Relaxed structures: F-43m AlP(110) on Pnma SnS(100)

4 cells of AlP(110) on 5 of SnS(100), with [1-10] along [010]; the film is strained by +2.6% and +1.3% in the plane and −0.8% along its normal. The learned potential PET-MAD placed the film on the substrate, for up to three pairs of terminations. DFT then relaxed up to 6 Å on each side of the interface, with the rest of the substrate held and the rest of the film rigid, and the same atoms of each slab alone.

The interface (40 Al, 40 P, 40 S and 40 Sn atoms), relaxed in r2SCAN+rVV10:
160
Lattice="3.9622 0 0 0 22.1295 0 0 0 53.76" pbc="T T F"
Sn 2.967 3.968 6.854
Sn 2.967 8.394 6.854
Sn 2.967 12.82 6.854
Sn 2.967 17.246 6.854
Sn 2.967 21.672 6.854
S 0.986 2.235 7.218
S 0.986 6.661 7.218
S 0.986 11.087 7.218
S 0.986 15.512 7.218
S 0.986 19.938 7.218
S 2.965 0.009 9.419
S 2.965 4.435 9.419
S 2.965 8.861 9.419
S 2.965 13.286 9.419
S 2.965 17.712 9.419
Sn 0.98 1.739 9.767
Sn 0.98 6.165 9.767
Sn 0.98 10.591 9.767
Sn 0.98 15.017 9.767
Sn 0.98 19.443 9.767
Sn 2.972 2.769 12.465
Sn 2.972 7.195 12.465
Sn 2.972 11.621 12.465
Sn 2.972 16.047 12.465
Sn 2.972 20.473 12.465
S 0.991 0.069 12.812
S 0.991 4.495 12.812
S 0.991 8.921 12.812
S 0.991 13.347 12.812
S 0.991 17.773 12.812
S 2.972 2.282 15.056
S 2.972 6.708 15.056
S 2.972 11.134 15.056
S 2.972 15.56 15.056
S 2.972 19.986 15.056
Sn 0.991 0.557 15.402
Sn 0.991 4.982 15.402
Sn 0.991 9.408 15.402
Sn 0.991 13.834 15.402
Sn 0.991 18.26 15.402
Sn 2.972 3.869 18.047
Sn 2.972 8.295 18.047
Sn 2.972 12.721 18.047
Sn 2.972 17.147 18.047
Sn 2.972 21.573 18.047
S 0.991 2.144 18.393
S 0.991 6.569 18.393
S 0.991 10.995 18.393
S 0.991 15.421 18.393
S 0.991 19.847 18.393
S 2.972 4.356 20.637
S 2.972 8.782 20.637
S 2.972 13.208 20.637
S 2.972 17.634 20.637
S 2.972 22.06 20.637
Sn 0.991 1.656 20.984
Sn 0.991 6.082 20.984
Sn 0.991 10.508 20.984
Sn 0.991 14.934 20.984
Sn 0.991 19.36 20.984
Sn 2.973 3.069 23.191
Sn 2.975 20.85 23.245
Sn 2.974 16.442 23.262
Sn 2.966 7.308 23.647
Sn 2.968 11.889 23.632
S 0.994 0.237 23.814
S 0.992 4.58 23.831
S 0.993 17.996 23.755
S 0.985 9.017 23.933
S 0.987 13.57 24.065
S 2.962 7.087 26.247
S 2.965 11.16 26.16
Sn 0.984 9.421 26.546
Sn 0.98 5.39 26.748
Sn 0.982 13.388 26.87
Sn 0.975 18.22 27.223
Sn 0.976 1.402 27.278
S 2.962 15.183 27.288
S 2.957 19.983 27.599
S 2.958 3.108 27.77
P 0.973 11.532 29.444
P 0.975 5.766 29.492
Al 2.957 15.767 29.494
P 0.975 0.269 29.634
P 0.976 17.064 29.625
Al 2.956 21.056 29.595
Al 2.956 4.434 29.681
Al 2.954 10.415 29.965
Al 0.973 7.224 31.356
P 2.954 8.596 31.417
Al 0.973 12.871 31.413
P 2.954 14.223 31.363
Al 0.973 1.702 31.509
P 2.954 3.029 31.549
Al 0.974 18.375 31.542
P 2.955 19.699 31.524
P 0.972 11.423 33.342
P 0.972 0.315 33.421
Al 2.952 4.514 33.393
P 0.971 5.888 33.352
Al 2.953 10.038 33.376
Al 2.953 15.564 33.356
P 0.972 16.912 33.408
Al 2.953 21.113 33.408
Al 0.971 1.739 35.299
P 2.953 3.098 35.3
Al 0.971 7.271 35.299
P 2.953 8.631 35.3
Al 0.971 12.804 35.299
P 2.953 14.163 35.3
Al 0.971 18.336 35.299
P 2.953 19.695 35.3
P 0.972 0.332 37.216
Al 2.952 4.505 37.215
P 0.972 5.865 37.216
Al 2.952 10.037 37.215
P 0.972 11.397 37.216
Al 2.952 15.57 37.215
P 0.972 16.929 37.216
Al 2.952 21.102 37.215
Al 0.971 1.739 39.131
P 2.953 3.098 39.132
Al 0.971 7.271 39.131
P 2.953 8.631 39.132
Al 0.971 12.804 39.131
P 2.953 14.163 39.132
Al 0.971 18.336 39.131
P 2.953 19.695 39.132
P 0.972 0.332 41.048
Al 2.952 4.505 41.047
P 0.972 5.865 41.048
Al 2.952 10.037 41.047
P 0.972 11.397 41.048
Al 2.952 15.57 41.047
P 0.972 16.929 41.048
Al 2.952 21.102 41.047
Al 0.974 1.754 42.94
Al 0.974 7.286 42.94
Al 0.974 12.819 42.94
Al 0.974 18.351 42.94
P 2.956 3.122 42.975
P 2.956 8.654 42.975
P 2.956 14.187 42.975
P 2.956 19.719 42.975
P 0.978 0.329 44.867
Al 2.96 4.51 44.947
P 0.978 5.862 44.867
Al 2.96 10.042 44.947
P 0.978 11.394 44.867
Al 2.96 15.575 44.947
P 0.978 16.926 44.867
Al 2.96 21.107 44.947
Al 0.974 2.143 46.344
Al 0.974 7.675 46.344
Al 0.974 13.207 46.344
Al 0.974 18.74 46.344
P 2.957 3.222 46.931
P 2.957 8.754 46.931
P 2.957 14.287 46.931
P 2.957 19.819 46.931

The strained slab of F-43m AlP(110) alone (40 Al and 40 P atoms), relaxed in r2SCAN+rVV10:
80
Lattice="3.9622 0 0 0 22.1295 0 0 0 30.72" pbc="T T F"
P 0.966 0.447 6.602
P 0.966 5.979 6.601
P 0.966 11.512 6.601
P 0.967 17.045 6.601
Al 2.946 4.899 7.19
Al 2.946 10.431 7.189
Al 2.947 15.964 7.188
Al 2.946 21.496 7.188
Al 0.969 1.732 8.588
Al 0.969 7.264 8.587
Al 0.969 12.796 8.587
Al 0.969 18.328 8.587
P 2.949 3.084 8.665
P 2.949 8.617 8.665
P 2.95 14.15 8.664
P 2.949 19.681 8.664
P 0.965 0.343 10.559
Al 2.946 4.506 10.595
P 0.965 5.876 10.558
Al 2.946 10.039 10.596
P 0.966 11.407 10.558
Al 2.945 15.569 10.594
P 0.965 16.94 10.559
Al 2.946 21.103 10.595
Al 0.962 1.725 12.487
P 2.944 3.085 12.488
Al 0.962 7.258 12.487
P 2.944 8.617 12.488
Al 0.962 12.79 12.487
P 2.944 14.15 12.488
Al 0.962 18.323 12.487
P 2.944 19.682 12.488
P 0.963 0.319 14.404
Al 2.943 4.492 14.403
P 0.963 5.851 14.404
Al 2.943 10.024 14.403
P 0.963 11.383 14.404
Al 2.943 15.556 14.403
P 0.963 16.916 14.404
Al 2.943 21.089 14.403
Al 0.962 1.725 16.319
P 2.944 3.085 16.32
Al 0.962 7.258 16.319
P 2.944 8.617 16.32
Al 0.962 12.79 16.319
P 2.944 14.15 16.32
Al 0.962 18.323 16.319
P 2.944 19.682 16.32
P 0.963 0.319 18.236
Al 2.943 4.492 18.235
P 0.963 5.851 18.236
Al 2.943 10.024 18.235
P 0.963 11.383 18.236
Al 2.943 15.556 18.235
P 0.963 16.916 18.236
Al 2.943 21.089 18.235
Al 0.965 1.741 20.128
Al 0.965 7.273 20.128
Al 0.965 12.805 20.128
Al 0.965 18.338 20.128
P 2.946 3.108 20.164
P 2.946 8.641 20.164
P 2.946 14.173 20.164
P 2.946 19.706 20.164
P 0.969 0.316 22.055
Al 2.951 4.496 22.135
P 0.969 5.848 22.055
Al 2.951 10.029 22.135
P 0.969 11.38 22.055
Al 2.951 15.561 22.135
P 0.969 16.913 22.055
Al 2.951 21.093 22.135
Al 0.965 2.129 23.532
Al 0.965 7.662 23.532
Al 0.965 13.194 23.532
Al 0.965 18.727 23.532
P 2.947 3.209 24.119
P 2.947 8.741 24.119
P 2.947 14.273 24.119
P 2.947 19.806 24.119
